Relaxed crystal structures

Hf2Ni5N (Pmmm), relaxed in r2SCAN:
{"group": "Pmmm", "cell": {"a": 3.215, "b": 3.763, "c": 8.145}, "sites": [["Hf", "2q", 0, 0, 0.3011], ["Ni", "1b", 0.5, 0, 0], ["Ni", "1e", 0, 0.5, 0], ["Ni", "1h", 0.5, 0.5, 0.5], ["Ni", "2t", 0.5, 0.5, 0.1991], ["N", "1d", 0.5, 0, 0.5]]}

Hf2Ni5N (P-3), relaxed in r2SCAN:
{"group": "P-3", "cell": {"a": 6.444, "c": 10.975}, "sites": [["N", "1a", 0, 0, 0], ["N", "3e", 0.5, 0, 0], ["Hf", "2d", "2/3", "1/3", 0.1135], ["Hf", "6g", 0.1697, 0.3374, 0.1168], ["Ni", "2d", "1/3", "2/3", 0.3053], ["Ni", "6g", 0.7752, 0.8115, 0.3283], ["Ni", "6g", 0.9095, 0.5265, 0.3108], ["Ni", "6g", 0.4316, 0.1485, 0.5015]]}

Hf2Ni5N (Cmcm), relaxed in r2SCAN:
{"group": "Cmcm", "cell": {"a": 4.603, "b": 73.386, "c": 4.576}, "sites": [["Hf", "4c", 0, 0.0586, 0.25], ["Hf", "4c", 0, 0.1484, 0.25], ["Hf", "4c", 0, 0.1936, 0.25], ["Hf", "4c", 0, 0.3056, 0.25], ["Hf", "4c", 0, 0.3958, 0.25], ["Hf", "4c", 0, 0.4852, 0.25], ["Hf", "4c", 0, 0.7268, 0.25], ["Hf", "4c", 0, 0.7729, 0.25], ["Ni", "4a", 0, 0, 0], ["Ni", "4c", 0, 0.2498, 0.25], ["Ni", "4c", 0, 0.5814, 0.25], ["Ni", "4c", 0, 0.6704, 0.25], ["Ni", "4c", 0, 0.8731, 0.25], ["Ni", "4c", 0, 0.9641, 0.25], ["Ni", "8f", 0, 0.093, 0.0033], ["Ni", "8f", 0, 0.3605, 0.0058], ["Ni", "8f", 0, 0.4529, 0.0013], ["Ni", "8g", 0.2439, 0.8374, 0.25], ["Ni", "8g", 0.2458, 0.0234, 0.25], ["Ni", "8g", 0.2464, 0.43, 0.25], ["Ni", "8g", 0.2484, 0.1159, 0.25], ["N", "4c", 0, 0.2239, 0.25], ["N", "4c", 0, 0.2755, 0.25], ["N", "4c", 0, 0.6973, 0.25], ["N", "4c", 0, 0.8021, 0.25]]}

Hf2Ni5N (Cmcm), relaxed in r2SCAN:
{"group": "Cmcm", "cell": {"a": 4.403, "b": 20.534, "c": 4.421}, "sites": [["N", "4c", 0, 0.1126, 0.25], ["Hf", "4c", 0, 0.6058, 0.25], ["Hf", "4c", 0, 0.8884, 0.25], ["Ni", "4c", 0, 0.0205, 0.25], ["Ni", "4c", 0, 0.204, 0.25], ["Ni", "4c", 0, 0.4636, 0.25], ["Ni", "4c", 0, 0.3167, 0.25], ["Ni", "4c", 0, 0.7487, 0.25]]}

Hf2Ni5N (Pm), relaxed in r2SCAN:
{"group": "Pm", "cell": {"a": 4.513, "b": 4.278, "c": 19.962, "beta": 89.96}, "sites": [["Hf", "1a", 0.75, 0, 0], ["Hf", "1b", 0.2592, 0.5, 0.0008], ["N", "1a", 0.2554, 0, 0.0174], ["N", "1b", 0.7534, 0.5, 0.0141], ["N", "1a", 0.7554, 0, 0.1147], ["N", "1b", 0.2533, 0.5, 0.1157], ["Hf", "1a", 0.25, 0, 0.1289], ["Hf", "1b", 0.7586, 0.5, 0.1273], ["Ni", "1a", 0.6925, 0, 0.2158], ["Ni", "1b", 0.3335, 0.5, 0.217], ["Ni", "1a", 0.1752, 0, 0.2734], ["Ni", "1b", 0.8488, 0.5, 0.2673], ["Ni", "1a", 0.6706, 0, 0.3299], ["Ni", "1b", 0.3516, 0.5, 0.3314], ["Ni", "1a", 0.2165, 0, 0.3953], ["Hf", "1b", 0.8556, 0.5, 0.3985], ["Ni", "1a", 0.6685, 0, 0.4637], ["Ni", "1b", 0.3511, 0.5, 0.4615], ["Hf", "1a", 0.1619, 0, 0.5272], ["Ni", "1b", 0.8044, 0.5, 0.5285], ["Ni", "1a", 0.6662, 0, 0.5922], ["Ni", "1b", 0.3472, 0.5, 0.5947], ["Ni", "1a", 0.2097, 0, 0.6588], ["Hf", "1b", 0.8524, 0.5, 0.6596], ["Ni", "1a", 0.6621, 0, 0.7259], ["Ni", "1b", 0.3467, 0.5, 0.7232], ["Hf", "1a", 0.1576, 0, 0.7893], ["Ni", "1b", 0.7907, 0.5, 0.7927], ["Ni", "1a", 0.6672, 0, 0.857], ["Ni", "1b", 0.3407, 0.5, 0.8591], ["Ni", "1a", 0.1883, 0, 0.9156], ["Ni", "1b", 0.833, 0.5, 0.9099]]}

Hf2Ni5N (P21/m), relaxed in r2SCAN:
{"group": "P2_1/m", "cell": {"a": 4.501, "b": 4.289, "c": 39.95, "beta": 89.95}, "sites": [["Ni", "2e", 0.2519, 0.25, 0], ["N", "2e", 0.2489, 0.25, 0.0485], ["N", "2e", 0.7502, 0.75, 0.0485], ["Hf", "2e", 0.7494, 0.25, 0.0429], ["Hf", "2e", 0.2498, 0.75, 0.0429], ["N", "2e", 0.7503, 0.25, 0.0985], ["N", "2e", 0.2485, 0.75, 0.0989], ["Hf", "2e", 0.2447, 0.25, 0.1063], ["Hf", "2e", 0.7531, 0.75, 0.1061], ["Ni", "2e", 0.6867, 0.25, 0.149], ["Ni", "2e", 0.3215, 0.75, 0.1507], ["Ni", "2e", 0.1719, 0.25, 0.1771], ["Ni", "2e", 0.8314, 0.75, 0.1772], ["Ni", "2e", 0.6685, 0.25, 0.2059], ["Ni", "2e", 0.3348, 0.75, 0.2087], ["Ni", "2e", 0.1577, 0.25, 0.2375], ["Ni", "2e", 0.8356, 0.75, 0.2371], ["Hf", "2e", 0.653, 0.25, 0.2716], ["Ni", "2e", 0.291, 0.75, 0.2694], ["Ni", "2e", 0.1575, 0.25, 0.3029], ["Ni", "2e", 0.8396, 0.75, 0.304], ["Ni", "2e", 0.7027, 0.25, 0.3363], ["Hf", "2e", 0.345, 0.75, 0.3358], ["Ni", "2e", 0.1597, 0.25, 0.3695], ["Ni", "2e", 0.8398, 0.75, 0.3684], ["Hf", "2e", 0.6539, 0.25, 0.4018], ["Ni", "2e", 0.2966, 0.75, 0.4016], ["Ni", "2e", 0.1599, 0.25, 0.4339], ["Ni", "2e", 0.8406, 0.75, 0.435], ["Ni", "2e", 0.7038, 0.25, 0.4673], ["Hf", "2e", 0.3465, 0.75, 0.4672], ["Ni", "2e", 0.1597, 0.25, 0.5006]]}

Hf2Ni5N (Pmma), relaxed in r2SCAN:
{"group": "Pmma", "cell": {"a": 4.299, "b": 15.379, "c": 8.78}, "sites": [["Hf", "2e", 0.25, 0, 0.161], ["Hf", "2f", 0.25, 0.5, 0.7294], ["Hf", "4k", 0.25, 0.1688, 0.6608], ["Hf", "4k", 0.25, 0.3643, 0.1396], ["Ni", "2e", 0.25, 0, 0.6597], ["Ni", "4k", 0.25, 0.0786, 0.4192], ["Ni", "4k", 0.25, 0.094, 0.9206], ["Ni", "4k", 0.25, 0.1756, 0.1582], ["Ni", "4k", 0.25, 0.2516, 0.9149], ["Ni", "4k", 0.25, 0.2632, 0.415], ["Ni", "4k", 0.25, 0.336, 0.6598], ["Ni", "4k", 0.25, 0.4201, 0.4305], ["N", "2f", 0.25, 0.5, 0.2354], ["N", "4k", 0.25, 0.3841, 0.8814]]}
